Relaxed structures from a DFT study of these cases:
- Au (Fm-3m)
- pseudomorphic Au on bare TiN(100)

They can include metastable forms and reference structures, such as a clean host or a free molecule. Learned potentials proposed many of the starting structures, and made any amorphous part.

Whole layers (AuN8Ti8), relaxed in r2SCAN+rVV10 with the first 4 atoms held:
17
Lattice="2.4854 -1.6569 0 1.6569 2.4854 0 0 0 36.8" pbc="T T F"
Ti 0 0 2
N 2.071 0.414 2
N 0 0 4.112
Ti 2.071 0.414 4.112
Ti 0 0 6.24
N 2.071 0.414 6.228
N 0 0 8.331
Ti 2.071 0.414 8.354
Ti 0 0 10.437
N 2.071 0.414 10.467
N 0 0 12.554
Ti 2.071 0.414 12.577
Ti 0 0 14.684
N 2.072 0.414 14.709
N 0.001 0 16.753
Ti 2.072 0.414 16.789
Au 2.07 0.415 19.474

Whole layers (AuN8Ti8), relaxed in r2SCAN+rVV10 with the first 4 atoms held:
17
Lattice="2.4854 -1.6569 0 1.6569 2.4854 0 0 0 36.8" pbc="T T F"
Ti 0 0 2
N 2.071 0.414 2
N 0 0 4.112
Ti 2.071 0.414 4.112
Ti 0 0 6.239
N 2.071 0.414 6.228
N 0 0 8.331
Ti 2.071 0.414 8.353
Ti 0 0 10.438
N 2.071 0.414 10.466
N 0 0 12.553
Ti 2.071 0.414 12.574
Ti 0 0 14.681
N 2.071 0.414 14.716
N 0 0 16.731
Ti 2.071 0.414 16.801
Au 1.243 -0.828 19.338

Whole layers (AuN8Ti8), relaxed in PBEsol with the first 4 atoms held:
17
Lattice="2.4854 -1.6569 0 1.6569 2.4854 0 0 0 36.8" pbc="T T F"
Ti 0 0 2
N 2.071 0.414 2
N 0 0 4.112
Ti 2.071 0.414 4.112
Ti 0 0 6.222
N 2.071 0.414 6.21
N 2.485 -1.657 8.3
Ti 2.071 0.415 8.322
Ti 2.485 -1.657 10.393
N 2.07 0.415 10.421
N 2.484 -1.656 12.494
Ti 2.07 0.415 12.517
Ti 2.484 -1.656 14.608
N 2.07 0.415 14.634
N 2.484 -1.656 16.673
Ti 2.07 0.415 16.691
Au 2.069 0.416 19.372

Whole layers (AuN8Ti8), relaxed in rev-vdW-DF2 with the first 4 atoms held:
17
Lattice="2.4854 -1.6569 0 1.6569 2.4854 0 0 0 36.8" pbc="T T F"
Ti 0 0 2
N 2.071 0.414 2
N 0 0 4.112
Ti 2.071 0.414 4.112
Ti 0 0 6.243
N 2.071 0.414 6.233
N 2.485 -1.657 8.339
Ti 2.071 0.415 8.364
Ti 2.485 -1.656 10.45
N 2.07 0.415 10.48
N 2.484 -1.656 12.571
Ti 2.07 0.415 12.595
Ti 2.484 -1.656 14.703
N 2.07 0.415 14.728
N 2.484 -1.656 16.785
Ti 2.07 0.415 16.806
Au 2.07 0.415 19.52

Whole layers (AuN8Ti8), relaxed in RPBE with the first 4 atoms held:
17
Lattice="2.4854 -1.6569 0 1.6569 2.4854 0 0 0 36.8" pbc="T T F"
Ti 0 0 2
N 2.071 0.414 2
N 0 0 4.112
Ti 2.071 0.414 4.112
Ti 0.001 -0.001 6.28
N 2.072 0.414 6.27
N 0.002 -0.001 8.404
Ti 2.073 0.413 8.436
Ti 0.003 -0.002 10.544
N 2.074 0.412 10.582
N 0.003 -0.002 12.701
Ti 2.074 0.412 12.73
Ti 0.004 -0.002 14.867
N 2.075 0.412 14.892
N 0.004 -0.003 16.98
Ti 2.075 0.412 16.992
Au 2.074 0.412 19.808

Whole layers (Au2N8Ti8), relaxed in r2SCAN+rVV10 with the first 4 atoms held:
18
Lattice="2.4854 -1.6569 0 1.6569 2.4854 0 0 0 36.8" pbc="T T F"
Ti 0 0 2
N 2.071 0.414 2
N 0 0 4.112
Ti 2.071 0.414 4.112
N 2.07 0.414 6.228
Ti 4.141 0.828 6.239
N 4.141 0.828 8.331
Ti 2.07 0.414 8.354
Ti 4.14 0.828 10.439
N 2.069 0.414 10.465
Ti 2.068 0.414 12.575
N 4.139 0.828 12.555
N 2.068 0.414 14.71
Ti 4.139 0.828 14.684
Ti 2.068 0.415 16.803
N 4.138 0.827 16.755
Au 2.02 0.39 19.522
Au 4.09 0.804 21.48

Whole layers (Au2N8Ti8), relaxed in r2SCAN+rVV10 with the first 4 atoms held:
18
Lattice="2.4854 -1.6569 0 1.6569 2.4854 0 0 0 36.8" pbc="T T F"
Ti 0 0 2
N 2.071 0.414 2
N 0 0 4.112
Ti 2.071 0.414 4.112
Ti 2.485 -1.656 6.237
N 2.071 0.415 6.228
N 2.485 -1.655 8.329
Ti 2.071 0.416 8.356
Ti 2.485 -1.655 10.438
N 2.071 0.416 10.465
N 2.486 -1.654 12.556
Ti 2.071 0.417 12.57
Ti 2.486 -1.653 14.685
N 2.072 0.418 14.708
N 2.485 -1.653 16.747
Ti 2.074 0.422 16.799
Au 1.266 -0.758 19.375
Au 3.336 -0.343 21.311

Whole layers (Au2N8Ti8), relaxed in PBEsol with the first 4 atoms held:
18
Lattice="2.4854 -1.6569 0 1.6569 2.4854 0 0 0 36.8" pbc="T T F"
Ti 0 0 2
N 2.071 0.414 2
N 0 0 4.112
Ti 2.071 0.414 4.112
Ti 0.001 0 6.218
N 2.072 0.415 6.212
N 0.001 0.001 8.297
Ti 2.072 0.415 8.323
Ti 0.002 0.001 10.392
N 2.073 0.416 10.416
N 0.002 0.002 12.495
Ti 2.073 0.416 12.504
Ti 0.002 0.003 14.586
N 2.074 0.417 14.627
N 0.002 0.003 16.682
Ti 2.073 0.418 16.654
Au 2.484 -1.642 18.998
Au 2.07 0.429 20.875

Whole layers (Au2N8Ti8), relaxed in rev-vdW-DF2 with the first 4 atoms held:
18
Lattice="2.4854 -1.6569 0 1.6569 2.4854 0 0 0 36.8" pbc="T T F"
Ti 0 0 2
N 2.071 0.414 2
N 0 0 4.112
Ti 2.071 0.414 4.112
N 2.071 0.414 6.232
Ti 1.657 2.485 6.243
N 1.656 2.485 8.338
Ti 2.071 0.414 8.363
N 2.07 0.413 10.479
Ti 4.141 0.828 10.45
Ti 2.07 0.413 12.594
N 4.141 0.827 12.571
N 2.07 0.413 14.73
Ti 4.141 0.827 14.703
Ti 2.07 0.413 16.817
N 4.14 0.827 16.787
Au 2.042 0.391 19.569
Au 4.113 0.804 21.578

Whole layers (Au2N8Ti8), relaxed in RPBE with the first 4 atoms held:
18
Lattice="2.4854 -1.6569 0 1.6569 2.4854 0 0 0 36.8" pbc="T T F"
Ti 0 0 2
N 2.071 0.414 2
N 0 0 4.112
Ti 2.071 0.414 4.112
Ti 0.001 0 6.28
N 2.072 0.414 6.27
N 0.001 0 8.404
Ti 2.073 0.414 8.436
Ti 0.002 0 10.545
N 2.073 0.414 10.581
N 0.003 -0.001 12.702
Ti 2.074 0.414 12.729
Ti 0.004 -0.001 14.869
N 2.075 0.413 14.893
N 0.004 -0.002 16.983
Ti 2.075 0.413 17.006
Au 2.106 0.381 19.859
Au 1.693 2.45 21.967

Whole layers (Au2N8Ti8), relaxed in r2SCAN+rVV10 with the first 4 atoms held:
18
Lattice="2.4854 -1.6569 0 1.6569 2.4854 0 0 0 36.8" pbc="T T F"
Ti 0 0 2
N 2.071 0.414 2
N 0 0 4.112
Ti 2.071 0.414 4.112
Ti 0 0.001 6.237
N 2.071 0.415 6.228
N 2.486 -1.656 8.329
Ti 2.071 0.415 8.356
Ti 2.486 -1.655 10.437
N 2.071 0.416 10.465
N 2.486 -1.655 12.556
Ti 2.071 0.416 12.569
Ti 2.485 -1.654 14.685
N 2.071 0.417 14.708
N 2.486 -1.654 16.747
Ti 2.07 0.418 16.799
Au 3.299 -0.389 19.373
Au 1.228 -0.802 21.308

Whole layers (Au3N8Ti8), relaxed in r2SCAN+rVV10 with the first 4 atoms held:
19
Lattice="2.4854 -1.6569 0 1.6569 2.4854 0 0 0 36.8" pbc="T T F"
Ti 0 0 2
N 2.071 0.414 2
N 0 0 4.112
Ti 2.071 0.414 4.112
Ti 0 0 6.238
N 2.071 0.414 6.228
N 0 0 8.331
Ti 2.071 0.414 8.354
Ti 0 0 10.44
N 2.071 0.414 10.465
Ti 2.071 0.414 12.575
N 1.657 2.485 12.554
N 2.071 0.414 14.71
Ti 1.656 2.485 14.682
N 0 0 16.757
Ti 2.07 0.412 16.79
Au 2.107 0.472 19.544
Au 2.523 -1.596 21.528
Au 2.11 0.475 23.441

Whole layers (Au3N8Ti8), relaxed in PBEsol with the first 4 atoms held:
19
Lattice="2.4854 -1.6569 0 1.6569 2.4854 0 0 0 36.8" pbc="T T F"
Ti 0 0 2
N 2.071 0.414 2
N 0 0 4.112
Ti 2.071 0.414 4.112
Ti 0 0 6.216
N 2.071 0.414 6.212
N 0 0 8.296
Ti 2.071 0.414 8.322
N 2.071 0.414 10.415
Ti 1.657 2.485 10.391
Ti 2.071 0.414 12.501
N 1.657 2.485 12.494
N 2.071 0.414 14.624
Ti 1.657 2.485 14.58
Ti 2.071 0.414 16.646
N 0 0 16.68
Au 1.657 2.481 18.966
Au 2.071 0.41 20.885
Au 1.657 2.481 22.765

Whole layers (Au3N8Ti8), relaxed in rev-vdW-DF2 with the first 4 atoms held:
19
Lattice="2.4854 -1.6569 0 1.6569 2.4854 0 0 0 36.8" pbc="T T F"
Ti 0 0 2
N 2.071 0.414 2
N 0 0 4.112
Ti 2.071 0.414 4.112
Ti 2.485 -1.656 6.238
N 2.071 0.415 6.234
N 2.485 -1.656 8.336
Ti 2.071 0.415 8.364
Ti 2.485 -1.655 10.449
N 2.071 0.416 10.476
N 2.485 -1.655 12.572
Ti 2.071 0.417 12.582
Ti 2.485 -1.654 14.682
N 2.071 0.417 14.724
N 2.485 -1.654 16.793
Ti 2.071 0.417 16.77
Au 2.483 -1.648 19.181
Au 2.069 0.423 21.16
Au 2.484 -1.648 23.118

Whole layers (Au3N8Ti8), relaxed in RPBE with the first 4 atoms held:
19
Lattice="2.4854 -1.6569 0 1.6569 2.4854 0 0 0 36.8" pbc="T T F"
Ti 0 0 2
N 2.071 0.414 2
N 0 0 4.112
Ti 2.071 0.414 4.112
Ti 0 0 6.279
N 2.071 0.414 6.271
N 0 0 8.403
Ti 2.071 0.414 8.437
Ti 0 0 10.544
N 2.071 0.414 10.582
N 0 0 12.701
Ti 2.071 0.414 12.727
Ti 0 0 14.866
N 2.071 0.414 14.892
N 0 0 16.982
Ti 2.071 0.414 16.988
Au 0.843 1.234 19.772
Au 1.256 -0.837 21.861
Au 0.842 1.235 23.902

Whole layers (Au3N8Ti8), relaxed in RPBE with the first 4 atoms held:
19
Lattice="2.4854 -1.6569 0 1.6569 2.4854 0 0 0 36.8" pbc="T T F"
Ti 0 0 2
N 2.071 0.414 2
N 0 0 4.112
Ti 2.071 0.414 4.112
Ti 0.001 0 6.279
N 2.072 0.414 6.27
N 0.001 0 8.404
Ti 2.072 0.414 8.435
Ti 0.002 0 10.545
N 2.073 0.414 10.581
N 0.002 0 12.701
Ti 2.074 0.414 12.729
Ti 0.003 0 14.866
N 2.074 0.414 14.892
N 0.003 0 16.986
Ti 2.073 0.415 16.993
Au 2.117 0.41 19.895
Au 0.051 -0.005 22.015
Au 2.124 0.409 24.058

Whole layers (Au3N8Ti8), relaxed in r2SCAN+rVV10 with the first 4 atoms held:
19
Lattice="2.4854 -1.6569 0 1.6569 2.4854 0 0 0 36.8" pbc="T T F"
Ti 0 0 2
N 2.071 0.414 2
N 0 0 4.112
Ti 2.071 0.414 4.112
N 2.07 0.414 6.229
Ti 4.141 0.829 6.234
N 4.14 0.829 8.328
Ti 2.069 0.414 8.355
Ti 4.139 0.829 10.437
N 2.067 0.414 10.462
Ti 2.066 0.415 12.563
N 4.138 0.829 12.555
N 2.065 0.415 14.703
Ti 4.136 0.829 14.66
Ti 2.064 0.414 16.747
N 4.136 0.829 16.762
Au 4.114 0.826 19.135
Au 2.046 0.412 21.071
Au 4.117 0.827 22.985
